Relaxed point defects in Fe8Pt (I4/mmm)

Each is one defect in a periodic cell, named by the atoms that it adds and removes. Nearby atoms may have rearranged, and its site needn't be the most stable one. Unless it was free, the lattice is the bulk crystal's, which may come from another functional.

One interstitial S atom (Fe64Pt8S, net moment 179.5 μB), relaxed in r2SCAN with the lattice free:
73
Lattice="0 -8.908 5.8007 8.7183 0 5.8007 -8.7183 0 5.8007" pbc="T T T"
Fe 2.846 -0.002 2.827
Fe -0.003 -2.986 2.899
Fe -2.929 -0.002 2.899
Pt -0.001 -0.002 2.901
Fe 1.42 -4.485 4.345
Fe -1.421 -4.427 4.345
Fe 4.359 -1.994 4.345
Fe 1.482 -1.562 4.345
Fe -4.359 -1.453 4.345
Fe -1.502 -1.521 4.345
S 4.359 -0.002 4.345
Fe -2.801 -5.895 5.831
Fe 0.003 -5.926 5.791
Fe -0.003 -2.986 5.791
Fe 2.801 -3.017 5.831
Fe -5.863 -2.914 5.8
Fe -2.856 -2.914 5.8
Fe -5.79 -0.002 5.791
Fe -2.929 -0.002 5.791
Pt -0.001 -0.002 5.789
Fe 2.846 -0.002 5.863
Fe 5.872 -0.002 5.863
Fe 1.479 -7.377 7.236
Pt -4.359 -4.456 7.245
Fe -1.397 -4.456 7.245
Fe 1.396 -4.456 7.245
Pt 4.359 -4.456 7.245
Fe -7.239 -1.535 7.235
Fe -4.359 -1.487 7.245
Fe -1.48 -1.535 7.235
Fe 4.359 -1.487 7.246
Fe -1.48 -7.377 7.256
Fe 1.479 -1.535 7.255
Fe 7.239 -1.535 7.255
Fe -2.847 -0.002 8.628
Fe -5.863 -5.998 8.691
Fe -2.856 -5.998 8.691
Fe -0.003 -5.926 8.7
Fe 2.801 -5.895 8.66
Fe 5.917 -5.895 8.66
Fe -5.918 -3.017 8.66
Fe -2.801 -3.017 8.66
Fe 0.003 -2.986 8.7
Fe 2.855 -2.914 8.691
Fe 5.862 -2.914 8.691
Pt 0 -0.002 8.702
Fe 2.928 -0.002 8.699
Fe -4.359 -7.459 10.146
Fe -7.217 -7.391 10.146
Fe -1.502 -7.391 10.146
Fe 1.482 -7.349 10.146
Fe 7.236 -7.349 10.146
Fe 4.359 -6.918 10.146
Pt -4.359 -4.54 10.146
Fe -1.421 -4.485 10.146
Fe 1.42 -4.427 10.146
Pt 4.359 -4.372 10.146
Fe -1.483 -1.562 10.146
Fe 1.501 -1.521 10.146
Fe -5.863 -5.998 11.601
Fe -2.856 -5.998 11.601
Fe -0.003 -5.926 11.592
Fe 2.801 -5.895 11.632
Fe -2.801 -3.017 11.632
Fe 0.003 -2.986 11.592
Pt 0 -0.002 11.59
Fe -4.359 -7.425 13.046
Fe -1.48 -7.376 13.036
Fe 4.359 -7.425 13.046
Fe -1.397 -4.456 13.046
Fe 1.396 -4.456 13.046
Fe 1.479 -7.376 13.056
Fe 0.003 -5.926 14.5
